Relaxed surfaces of NaFeAs2O7 (P21/c)

Miller indices refer to the conventional cell with roughly a = 7.5 Å, b = 8.2 Å, c = 10.0 Å, beta = 112.0°. A slab's termination, or an adsorbate's site, needn't be the most stable one. Unless it was free, the lattice is the bulk crystal's, which may come from another functional.

A (100) slab (16 As, 8 Fe, 8 Na and 56 O atoms), relaxed in r2SCAN+U:
88
Lattice="7.9675 0 0 0 10.0052 0 0 0 28.6349" pbc="T T F"
O 0.583 1.843 7.315
O 3.401 6.845 7.315
O 3.226 2.022 8.36
As 1.603 2.536 8.37
O 0.758 7.024 8.36
As 2.381 7.538 8.369
Na 7.738 0.098 8.64
O 1.59 4.216 8.612
Na 4.214 5.101 8.64
O 2.394 9.218 8.611
Fe 3.912 0.395 9.191
O 6.856 3.822 9.174
Fe 0.072 5.398 9.192
O 5.095 8.825 9.174
O 5.675 1.366 9.423
O 6.277 6.369 9.423
O 1.026 1.781 9.928
O 2.958 6.783 9.928
As 5.913 2.853 10.152
As 6.038 7.855 10.152
O 4.535 3.662 10.668
O 7.416 8.664 10.668
O 3.346 0.709 11.008
O 0.638 5.711 11.008
As 1.935 1.576 11.387
As 2.049 6.579 11.387
O 6.879 2.55 11.593
O 5.072 7.552 11.593
O 2.195 3.062 12.095
O 1.789 8.065 12.095
O 1.012 0.65 12.405
O 2.972 5.653 12.404
Fe 3.918 3.949 12.606
Fe 0.066 8.952 12.606
O 6.328 0.057 12.9
Na 0.164 4.331 12.915
O 5.623 5.06 12.9
Na 3.82 9.333 12.914
As 6.328 1.72 13.065
As 5.622 6.723 13.065
O 4.731 2.197 13.292
O 7.22 7.2 13.292
O 7.38 2.478 14.102
O 4.57 7.48 14.102
O 3.397 4.075 14.532
O 0.587 9.077 14.532
O 0.747 4.354 15.343
O 3.237 9.357 15.343
As 2.345 4.832 15.57
As 1.639 9.835 15.57
O 1.639 1.492 15.735
Na 4.148 2.221 15.72
O 2.344 6.495 15.735
Na 7.804 7.224 15.72
Fe 7.902 2.603 16.029
Fe 4.049 7.606 16.029
O 6.955 0.9 16.23
O 4.995 5.902 16.23
O 6.179 3.49 16.54
O 5.772 8.492 16.54
O 2.895 4.003 17.042
O 1.089 9.005 17.042
As 5.919 4.976 17.248
As 6.032 9.979 17.248
O 4.622 0.841 17.627
O 7.329 5.843 17.626
O 0.551 2.891 17.967
O 3.432 7.893 17.967
As 1.929 3.699 18.483
As 2.054 8.702 18.483
O 5.009 4.772 18.707
O 6.942 9.774 18.707
O 2.292 0.183 19.212
O 1.691 5.186 19.212
Fe 4.055 1.154 19.443
Fe 7.896 6.157 19.443
O 2.872 2.73 19.461
O 1.111 7.733 19.461
Na 0.229 1.452 19.995
O 5.574 2.336 20.024
Na 3.753 6.453 19.995
O 6.377 7.339 20.023
As 5.586 4.017 20.266
O 7.209 4.531 20.275
As 6.365 9.019 20.265
O 4.742 9.533 20.275
O 4.567 4.709 21.32
O 7.384 9.712 21.32

A (110) slab (16 As, 8 Fe, 8 Na and 56 O atoms), relaxed in r2SCAN+U with the first 32 atoms held:
88
Lattice="10.0052 0 0 -2.8185 10.6763 0 0 0 26.2907" pbc="T T F"
O 0.031 1.43 10.994
As 1.689 1.567 11.133
Na 2.278 4.971 11.711
Fe 7.617 5.213 11.819
O 4.038 6.721 11.778
O 7.184 1.045 11.911
Fe 6.122 10.633 11.911
Na 4.274 0.036 12.163
As 3.724 8.388 12.22
As -1.279 8.325 12.276
O -2.225 9.683 12.348
O 2.423 1.442 12.618
O 5.959 4.671 12.713
O 5.191 9.044 12.669
O 7.925 6.965 12.845
O 0.188 8.696 12.979
O 8.548 4.279 13.312
O 0.811 6.01 13.446
O 3.545 3.932 13.622
O 2.777 8.305 13.577
O 9.132 0.857 13.673
O 0.956 3.293 13.943
As 0.01 4.65 14.014
Na 7.281 2.263 14.127
As 5.012 4.587 14.07
O 4.37 1.255 14.38
Fe 2.614 2.342 14.38
O 4.698 6.255 14.513
Fe 1.119 7.762 14.471
Na 6.458 8.004 14.579
As -0.14 0.732 15.157
O 1.519 0.87 15.297
O 6.036 10.351 7.444
O 1.558 0.157 7.677
Na -2.263 8.794 7.726
O 3.795 1.692 8.234
O -0.981 6.857 8.223
O 3.478 9.923 8.412
As 2.943 0.219 8.508
O 0.957 9.449 8.56
As 5.045 10.44 8.72
O 7.512 1.519 9.138
O 4.221 7.409 9.125
Fe 2.518 8.51 9.243
Na -0.543 3.337 9.544
Fe 3.899 2.984 9.574
As -0.285 6.8 9.696
O 1.415 6.94 9.756
O 4.159 4.799 9.887
As 4.845 6.315 10.21
O 5.707 9.867 10.164
O 2.616 0.361 10.294
O 2.111 3.03 10.349
O 6.478 6.283 10.435
As 6.813 2.054 10.639
O -0.964 8.182 10.57
O 5.12 2.062 10.666
O 7.476 3.578 10.666
O -0.67 5.456 10.679
O 2.837 9.181 11.038
O 5.899 3.794 15.253
O 6.435 0.237 15.624
O -0.599 7.519 15.612
O 1.26 9.397 15.624
As 4.742 0.245 15.652
O -0.305 4.793 15.721
O 2.258 6.692 15.855
O 6.625 9.946 15.942
O 8.939 1.939 15.996
O 3.029 3.109 16.127
As 3.892 6.66 16.081
O 4.577 8.176 16.404
O 7.322 6.036 16.534
As -0.984 6.176 16.595
Na -0.726 9.639 16.747
Fe 4.837 9.992 16.717
Fe 6.218 4.466 17.047
O 4.043 0.78 17.153
O 4.515 5.566 17.166
As 3.691 2.536 17.571
O 7.78 3.527 17.731
As 8.612 2.08 17.783
O 5.258 3.052 17.879
O 7.76 0.608 18.057
O -0.288 6.118 18.068
O -0.009 2.143 18.614
Na 0.994 4.181 18.564
O 2.7 2.625 18.847

A (011) slab (16 As, 8 Fe, 8 Na and 56 O atoms), relaxed in r2SCAN+U with the first 36 atoms held:
88
Lattice="7.6451 0 0 3.6886 12.2465 0 0 0 27.7801" pbc="T T F"
O 6.698 10.18 11.734
As 3.453 3.029 11.859
O 8.328 8.005 12.095
As 6.572 3.269 12.158
O 3.03 7.038 12.246
O 5.635 7.776 12.271
Fe 6.583 12.075 12.337
Fe 4.739 6.041 12.441
As 9.993 8.546 12.378
Na 8.807 5.602 12.493
O 6.421 4.876 12.616
O 3.418 4.476 12.712
As 6.874 8.805 12.661
Na 10.652 11.956 12.762
O 3.023 1.797 12.901
O 6.748 2.142 13.374
O 8.265 11.723 13.461
O 5.263 11.566 13.842
O 10.027 9.168 13.939
O 7.025 9.011 14.319
O 4.853 6.346 14.406
O 8.578 6.69 14.879
Na 4.638 8.778 15.018
O 8.183 4.012 15.068
As 8.417 11.929 15.119
O 5.181 3.612 15.164
Fe 6.863 2.447 15.339
Na 2.794 2.885 15.287
Fe 8.707 8.659 15.444
As 5.297 12.188 15.402
O 5.967 0.711 15.509
O 0.926 1.45 15.534
As 5.029 5.219 15.623
O 3.273 0.482 15.685
As 8.149 5.459 15.921
O 8.593 10.554 16.046
O 8.228 6.738 6.873
O 4.896 5.694 7.867
O 4.952 1.163 8.307
Na 4.65 3.459 8.535
As 8.302 6.708 8.477
O 0.801 1.557 8.903
O 8.932 10.642 9.038
As 5.113 6.7 9.134
O 4.451 8.279 9.138
O 4.215 10.974 9.062
O 8.554 5.123 9.159
O 9.376 7.793 9.246
O 6.813 7.263 9.304
Fe 2.822 9.368 9.351
Na 6.393 9.715 9.394
As 5.033 0.035 9.482
Fe 1.121 3.333 9.548
As 0.461 0.197 9.865
O 2.851 3.149 10.288
O 6.479 0.389 10.481
O 4.81 5.785 10.525
O 3.809 0.184 10.623
O 7.923 3.178 11.194
O 5.135 2.815 11.274
O 10.462 9.718 11.29
O 1.204 0.192 11.36
O 2.752 8.295 16.42
O 6.466 5.673 16.506
O 4.828 11.016 16.49
O 3.678 5.31 16.586
O 7.792 8.304 17.157
O 6.792 2.702 17.255
O 5.123 8.099 17.299
O 8.751 5.339 17.492
As 3.495 8.29 17.915
Fe 2.835 5.154 18.233
As 6.568 8.453 18.298
Na 8.897 11.02 18.386
Fe 4.823 11.366 18.429
O 2.225 0.695 18.534
O 4.788 1.225 18.476
O 7.151 0.208 18.642
As 6.489 1.788 18.646
O 3.047 3.365 18.622
O 3.43 9.76 18.718
O 6.358 10.092 18.742
O 3.156 6.931 18.877
Na 6.951 5.028 19.245
As 3.3 1.779 19.303
O 6.649 7.325 19.473
O 6.706 2.793 19.913
O 3.373 1.75 20.907

A (11-1) slab (16 As, 8 Fe, 8 Na and 56 O atoms), relaxed in r2SCAN+U with the first 38 atoms held:
88
Lattice="10.1069 0 0 2.9927 10.6288 0 0 0 27.9375" pbc="T T F"
O 9.597 6.324 11.607
O 5.588 0.475 11.776
O 0.465 0.629 11.93
As 9.597 7.939 11.977
O 2.962 8.419 12.054
O 4.792 6.42 12.207
O 8.011 8.402 12.213
O 2.031 4.956 12.512
O 7.014 5.09 12.683
O 4.524 3.588 12.78
O 9.573 3.748 12.783
O 2.15 2.229 12.964
O 6.039 10.037 13.021
O 11.342 10.62 13.191
As 2.939 3.765 13.268
O 10.386 8.051 13.539
As 8.256 4.42 13.559
Na 6.594 7.111 13.845
Na 5.941 1.809 13.858
Na 10.151 1.531 14.079
Na 2.384 6.858 14.093
O 8.699 5.918 14.399
As 10.829 9.549 14.379
O 7.743 3.349 14.747
As 6.039 10.204 14.669
O 2.939 3.932 14.916
O 3.836 1.111 14.974
O 9.512 10.221 15.155
O 4.454 10.381 15.158
O 12.071 8.879 15.254
O 6.947 9.013 15.426
O 11.074 5.567 15.725
O 4.186 7.548 15.731
O 6.016 5.55 15.884
O 5.521 2.711 16.008
As 9.488 6.03 15.961
O 10.504 2.865 16.162
O 9.488 7.645 16.331
O 9.549 9.954 7.433
O 3.923 0.568 7.473
O 3.296 5.063 7.723
Na 4.048 2.826 7.982
As 8.269 10.553 8.202
Na 5.445 9.865 8.621
O 5.779 1.463 9.134
As 3.136 5.486 9.282
O 7.663 9.592 9.508
O 3.737 7.117 9.659
O 11.666 5.573 9.866
O 4.224 4.477 10.155
O 8.114 0.833 10.503
O 2.894 0.908 10.546
O 1.073 2.996 10.546
As 6.528 1.378 10.674
O 5.409 8.768 10.696
O 10.539 8.881 10.976
O 6.627 2.979 11.192
As 4.255 7.7 11.24
Fe 10.697 4.754 11.281
Fe 7.041 9.897 11.284
As 1.644 1.646 11.353
Fe 5.523 4.557 11.53
Fe 12.005 10.079 11.487
Fe 3.455 9.412 16.407
Fe 7.08 3.889 16.45
As 4.341 1.694 16.584
O 9.465 0.361 16.746
Fe 1.937 4.072 16.654
As 4.723 6.269 16.698
Fe 8.388 9.214 16.657
O 8.546 5.088 16.961
O 3.569 5.201 17.242
As 9.564 1.962 17.264
O 4.913 0.344 17.391
O 3.091 2.432 17.392
O 7.978 2.507 17.434
O 4.754 9.491 17.782
O 7.419 8.396 18.072
O 5.241 6.852 18.278
O 1.315 4.377 18.43
As 5.842 8.483 18.655
O 10.313 1.877 18.804
Na 3.533 4.104 19.317
As 10.816 3.416 19.736
Na 1.937 0.514 19.956
O 5.682 8.906 20.215
O 2.063 2.772 20.464
O 9.536 4.015 20.504

A (010) slab (16 As, 8 Fe, 8 Na and 56 O atoms), relaxed in r2SCAN+U with the first 40 atoms held:
88
Lattice="7.6451 0 0 3.6886 9.3004 0 0 0 30.6179" pbc="T T F"
O 8.87 3.341 11.881
O 6.719 7.842 11.894
O 4.227 3.708 12.069
O 9.323 8.386 12.394
O 4.372 8.675 12.409
O 2.777 1.215 12.966
As 6.037 8.902 12.976
O 8.542 5.911 13.084
As 8.718 4.263 13.275
As 10.562 8.913 13.359
O 6.698 1.261 13.55
As 4.192 4.251 13.658
O 4.622 5.865 13.668
O 7.479 3.736 14.241
O 2.527 4.025 14.225
O 6.071 8.358 14.565
O 4.874 3.192 14.74
O 10.714 7.991 14.753
Na 8.327 7.36 15.132
Fe 6.583 2.308 15.24
Fe 4.751 6.993 15.377
Na 3.007 1.941 15.486
O 0.62 1.309 15.865
O 6.459 6.109 15.878
O 5.263 0.942 16.052
O 8.806 5.276 16.393
O 3.855 5.564 16.377
O 6.712 3.436 16.95
As 7.141 5.049 16.96
O 4.636 8.04 17.068
As 0.772 0.387 17.259
As 2.616 5.037 17.343
O 2.792 3.389 17.534
As 5.297 0.399 17.642
O 8.556 8.086 17.652
O 6.962 0.626 18.209
O 2.01 0.914 18.224
O 7.107 5.593 18.549
O 4.615 1.458 18.723
O 2.464 5.959 18.737
O 4.578 9.01 7.728
Na 2.767 1.913 7.835
O 4.653 0.798 7.925
O 6.352 6.144 7.944
O 3.447 5.743 8.062
Fe 4.763 7.063 8.067
O 8.646 4.93 8.372
As 7.011 5.001 9.035
O 6.327 3.527 9.065
As 2.485 5.05 9.271
As 0.671 0.044 9.399
As 5.037 0.343 9.44
O 2.98 3.474 9.524
O 8.565 8.003 9.698
O 6.797 0.702 9.823
O 4.519 7.717 9.863
O 1.798 1.116 9.959
O 7.119 5.654 10.584
O 4.481 1.34 10.688
O 2.405 5.912 10.691
Fe 2.912 2.361 11.223
Na 6.422 2.615 11.3
Fe 8.434 6.978 11.37
Na 4.974 6.282 11.473
Na 6.36 3.019 19.145
Fe 2.899 2.322 19.248
Na 4.912 6.685 19.317
Fe 8.422 6.939 19.395
O 8.929 3.388 19.927
O 6.853 7.961 19.93
O 4.215 3.646 20.034
O 9.536 8.185 20.659
O 6.814 1.584 20.754
O 4.536 8.598 20.795
O 2.769 1.297 20.92
O 8.354 5.827 21.094
As 6.297 8.957 21.178
As 10.663 9.257 21.219
As 8.849 4.25 21.346
As 4.323 4.3 21.583
O 5.006 5.773 21.552
O 2.687 4.37 22.246
Fe 6.571 2.237 22.551
O 7.887 3.557 22.556
O 4.981 3.156 22.674
O 6.681 8.503 22.693
Na 8.567 7.387 22.783
O 6.756 0.291 22.89

A (010) slab (24 As, 12 Fe, 12 Na and 84 O atoms), relaxed in r2SCAN+U with the first 40 atoms held:
132
Lattice="7.6451 0 0 3.6886 9.3004 0 0 0 38.5853" pbc="T T F"
O 0.62 1.309 15.865
O 6.459 6.109 15.878
O 5.263 0.942 16.052
O 8.806 5.276 16.393
O 3.855 5.564 16.377
O 6.712 3.436 16.95
As 7.141 5.049 16.96
O 4.636 8.04 17.068
As 0.772 0.387 17.259
As 2.616 5.037 17.343
O 2.792 3.389 17.534
As 5.297 0.399 17.642
O 8.556 8.086 17.652
O 6.962 0.626 18.209
O 2.01 0.914 18.224
O 7.107 5.593 18.549
O 4.615 1.458 18.723
O 2.464 5.959 18.737
Na 4.851 6.591 19.116
Fe 2.906 2.342 19.224
Fe 8.427 6.958 19.361
Na 6.483 2.71 19.47
O 8.87 3.341 19.849
O 6.719 7.842 19.862
O 4.227 3.708 20.036
O 9.323 8.386 20.361
O 4.372 8.675 20.377
O 2.777 1.215 20.934
As 6.037 8.902 20.943
O 8.542 5.911 21.052
As 8.718 4.263 21.242
As 10.562 8.913 21.327
O 6.698 1.261 21.517
As 4.192 4.251 21.626
O 4.622 5.865 21.635
O 7.479 3.736 22.208
O 2.527 4.025 22.192
O 6.071 8.358 22.533
O 4.874 3.192 22.707
O 10.714 7.991 22.72
O 4.576 8.974 7.689
Na 2.857 1.955 7.803
O 4.713 0.782 7.885
O 6.362 6.099 7.922
O 3.429 5.773 8.033
Fe 4.788 7.046 8.055
O 8.653 4.895 8.38
As 7.018 4.982 9.039
O 6.335 3.509 9.089
As 2.499 5.063 9.256
As 0.711 0.036 9.359
As 5.077 0.335 9.406
O 3.046 3.502 9.5
O 8.559 8.004 9.687
O 6.833 0.67 9.811
O 1.836 1.135 9.868
O 4.595 7.72 9.854
O 4.517 1.34 10.644
O 7.116 5.667 10.575
O 2.418 5.929 10.672
Fe 2.948 2.36 11.168
Na 6.433 2.592 11.298
Fe 8.431 6.986 11.356
Na 4.957 6.276 11.506
O 8.89 3.327 11.799
O 6.716 7.837 11.937
O 4.247 3.68 12.078
O 9.33 8.375 12.409
O 4.364 8.745 12.406
O 2.762 1.236 12.868
O 8.583 5.881 13.039
As 6.032 8.925 12.977
As 8.709 4.229 13.208
As 10.555 8.923 13.368
O 6.66 1.267 13.553
As 4.169 4.191 13.683
O 4.598 5.808 13.714
O 7.464 3.719 14.18
O 2.499 3.958 14.198
O 6.054 8.403 14.575
O 4.851 3.16 14.783
O 10.732 7.99 14.753
Na 8.334 7.317 15.068
Fe 6.587 2.308 15.231
Fe 4.749 6.994 15.388
Na 2.995 1.925 15.531
Na 8.338 7.375 23.054
Fe 6.584 2.306 23.198
Fe 4.747 6.992 23.354
Na 2.999 1.983 23.518
O 0.602 1.311 23.832
O 6.482 6.14 23.802
O 5.28 0.897 24.01
O 8.835 5.342 24.387
O 3.869 5.581 24.405
O 6.736 3.492 24.872
As 7.165 5.109 24.902
O 4.674 8.034 25.032
As 0.778 0.378 25.217
As 2.624 5.071 25.378
O 2.751 3.419 25.546
As 5.301 0.375 25.608
O 8.572 8.064 25.717
O 6.97 0.555 26.179
O 2.004 0.926 26.176
O 7.087 5.62 26.507
O 4.618 1.463 26.648
O 2.443 5.974 26.787
Na 6.377 3.024 27.079
Fe 2.903 2.314 27.229
Na 4.9 6.709 27.287
Fe 8.386 6.941 27.417
O 8.916 3.371 27.913
O 6.817 7.961 27.941
O 4.217 3.633 28.01
O 6.738 1.581 28.732
O 9.498 8.165 28.718
O 4.5 8.63 28.775
O 2.775 1.297 28.898
O 8.288 5.799 29.085
As 6.257 8.965 29.179
As 10.622 9.264 29.227
As 8.835 4.238 29.329
As 4.316 4.319 29.546
O 4.999 5.792 29.496
O 2.68 4.406 30.205
Fe 6.545 2.255 30.531
O 7.905 3.528 30.553
O 4.972 3.201 30.663
O 6.62 8.518 30.701
Na 8.477 7.346 30.782
O 6.757 0.326 30.896

A (10-2) slab (24 As, 12 Fe, 12 Na and 84 O atoms), relaxed in r2SCAN+U with the first 52 atoms held:
132
Lattice="7.9675 0 0 0 14.8691 0 0 0 29.7535" pbc="T T F"
O 2.915 0.997 12.065
O 1.068 8.431 12.065
O 2.343 4.558 12.192
O 1.641 11.992 12.192
O 5.625 1.407 12.78
O 6.326 8.842 12.78
O 5.052 4.968 12.906
O 6.899 12.403 12.906
Na 0.177 1.132 13.49
O 7.411 6.3 13.468
Na 3.807 8.567 13.49
O 4.54 13.735 13.468
Fe 3.915 0.803 13.74
As 2.333 3.883 13.719
Fe 0.069 8.237 13.74
As 1.651 11.318 13.719
O 3.414 2.689 14.12
O 0.743 3.517 14.122
As 6.018 5.605 14.092
O 0.569 10.123 14.12
O 3.24 10.951 14.122
As 5.934 13.04 14.092
O 2.225 0.058 14.486
O 1.759 7.493 14.486
O 5.068 6.889 14.816
O 6.883 14.324 14.816
O 2.9 5.041 14.938
O 1.084 12.475 14.938
O 6.208 4.437 15.268
O 5.743 11.872 15.268
O 4.727 0.979 15.632
O 7.398 1.807 15.634
O 7.224 8.413 15.632
O 4.553 9.241 15.634
As 1.95 6.325 15.661
As 2.034 13.759 15.661
As 6.317 0.612 16.034
Fe 7.899 3.693 16.013
As 5.634 8.046 16.034
Fe 4.052 11.127 16.013
Na 4.161 3.363 16.264
O 0.556 5.63 16.286
Na 7.79 10.798 16.264
O 3.428 13.064 16.286
O 2.915 6.962 16.847
O 1.068 14.396 16.847
O 1.641 3.088 16.974
O 2.343 10.523 16.974
O 5.625 7.372 17.562
O 6.326 14.807 17.562
O 6.899 3.499 17.688
O 5.052 10.933 17.688
O 1.746 6.108 7.349
O 2.236 13.544 7.348
O 6.841 6.723 7.884
O 5.106 14.158 7.884
O 7.373 0.747 8.664
As 1.62 5.337 8.746
O 4.577 8.184 8.663
As 2.361 12.773 8.745
Na 3.741 2.644 8.821
Na 0.241 10.079 8.822
O 0.532 4.015 8.904
O 3.447 11.449 8.902
As 5.893 7.178 9.1
As 6.056 14.611 9.1
Fe 0.257 2.23 9.378
O 3.072 4.813 9.45
Fe 3.725 9.666 9.378
O 0.909 12.248 9.449
O 1.954 1.439 9.653
O 2.028 8.873 9.653
O 5.117 0.996 10.029
O 6.833 8.43 10.029
O 0.944 6.37 10.133
O 3.039 13.805 10.132
O 5.593 6.031 10.307
O 6.355 13.464 10.307
As 2.123 0.227 10.835
O 4.687 3.356 10.821
As 1.86 7.662 10.835
O 7.265 10.791 10.822
O 7.29 2.527 11.026
O 4.661 9.964 11.026
Fe 4.011 5.197 11.177
Fe 7.939 12.633 11.176
As 5.654 2.088 11.269
As 6.297 9.524 11.27
Na 7.516 4.968 11.381
O 3.338 7.103 11.386
Na 4.43 12.402 11.383
O 0.645 14.538 11.385
O 4.629 4.826 18.368
Na 0.451 6.962 18.373
O 7.322 12.261 18.368
Na 3.538 14.398 18.37
As 1.671 2.406 18.484
As 2.314 9.841 18.484
Fe 3.957 6.733 18.576
Fe 0.028 14.166 18.578
O 3.307 1.966 18.728
O 0.677 9.403 18.727
O 0.703 1.139 18.931
As 6.107 4.268 18.919
O 3.28 8.574 18.933
As 5.845 11.702 18.919
O 2.375 5.899 19.447
O 1.613 13.335 19.447
O 7.024 5.56 19.621
O 4.928 12.994 19.622
O 1.135 3.5 19.724
O 2.85 10.934 19.725
O 5.939 3.057 20.1
O 6.014 10.491 20.1
O 4.896 7.117 20.304
O 7.058 14.551 20.304
Fe 4.243 2.264 20.375
Fe 7.711 9.7 20.375
As 2.074 4.752 20.654
As 1.912 12.188 20.653
O 7.436 7.915 20.85
O 4.52 0.481 20.852
Na 7.727 1.851 20.932
Na 4.226 9.286 20.932
As 6.347 6.593 21.007
As 5.606 14.026 21.008
O 3.391 3.745 21.09
O 0.594 11.182 21.089
O 1.126 5.207 21.87
O 2.861 12.641 21.869
O 6.222 5.822 22.405
O 5.731 13.255 22.405

A (10-1) slab (16 As, 8 Fe, 8 Na and 56 O atoms), relaxed in r2SCAN+U with the first 34 atoms held:
88
Lattice="7.9675 0 0 0 10.1069 0 0 0 29.0378" pbc="T T F"
As 1.95 2.939 11.863
O 0.556 2.031 12.084
O 0.569 7.014 12.302
O 6.899 9.597 12.311
As 1.651 8.256 12.514
O 3.24 7.743 12.696
O 7.224 4.792 12.825
As 5.634 4.279 13.006
O 2.915 2.939 13.209
O 4.553 5.521 13.219
O 4.54 0.397 13.436
As 5.934 9.597 13.657
O 5.625 2.962 14.033
O 5.743 8.011 14.141
O 1.084 8.699 14.135
Fe 4.052 7.003 14.445
Na 0.177 2.384 14.528
Na 7.79 6.594 14.51
Fe 3.915 1.975 14.593
O 6.883 0.279 14.903
O 2.225 0.967 14.897
O 2.343 6.016 15.005
As 2.034 9.488 15.38
O 3.428 8.581 15.602
O 3.414 3.457 15.819
O 5.052 6.039 15.829
As 2.333 4.699 16.032
O 0.743 4.186 16.213
O 4.727 1.235 16.342
As 6.317 0.722 16.523
O 7.398 1.964 16.736
O 1.068 9.488 16.726
O 7.411 6.947 16.954
As 6.018 6.039 17.175
O 4.526 5.245 6.589
O 3.564 7.921 7.108
As 4.436 6.643 7.575
O 2.41 2.887 7.988
Fe 3.846 4.09 7.96
O 6.099 7.09 7.969
Na 1.835 8.532 8.423
O 5.201 3.099 8.738
O 3.228 0.254 8.796
O 3.749 5.781 8.922
As 2.286 1.57 9.044
O 0.674 1.189 9.274
O 0.464 6.748 9.468
As 6.887 7.45 9.506
O 6.985 9.11 9.601
O 7.47 3.988 10.005
As 6.096 3.078 10.148
O 6.196 1.49 10.635
O 2.911 2.165 10.615
O 6.152 6.564 10.725
Na 4.318 0.158 10.915
Fe 7.828 0.415 10.869
Fe 0.063 5.518 11.109
Na 3.802 5.956 11.15
O 5.08 3.825 11.379
O 1.775 4.546 11.378
O 1.582 9.48 11.376
O 6.192 4.432 17.66
O 2.888 5.153 17.659
O 6.385 9.605 17.662
Na 4.166 3.022 17.888
Fe 7.905 3.46 17.929
Na 3.649 8.821 18.123
Fe 0.139 8.563 18.169
O 1.815 2.414 18.313
O 5.056 6.813 18.423
O 1.772 7.488 18.403
As 1.872 5.9 18.889
O 0.497 4.99 19.032
O 0.983 9.975 19.436
As 1.08 1.528 19.532
O 7.504 2.23 19.57
O 7.293 7.789 19.764
As 5.681 7.408 19.993
O 4.219 3.197 20.115
O 4.739 8.724 20.242
O 2.766 5.879 20.299
Na 6.132 0.446 20.614
O 5.557 6.091 21.049
O 1.868 1.888 21.069
Fe 4.121 4.888 21.077
As 3.531 2.335 21.463
O 4.403 1.057 21.929
O 3.442 3.733 22.449
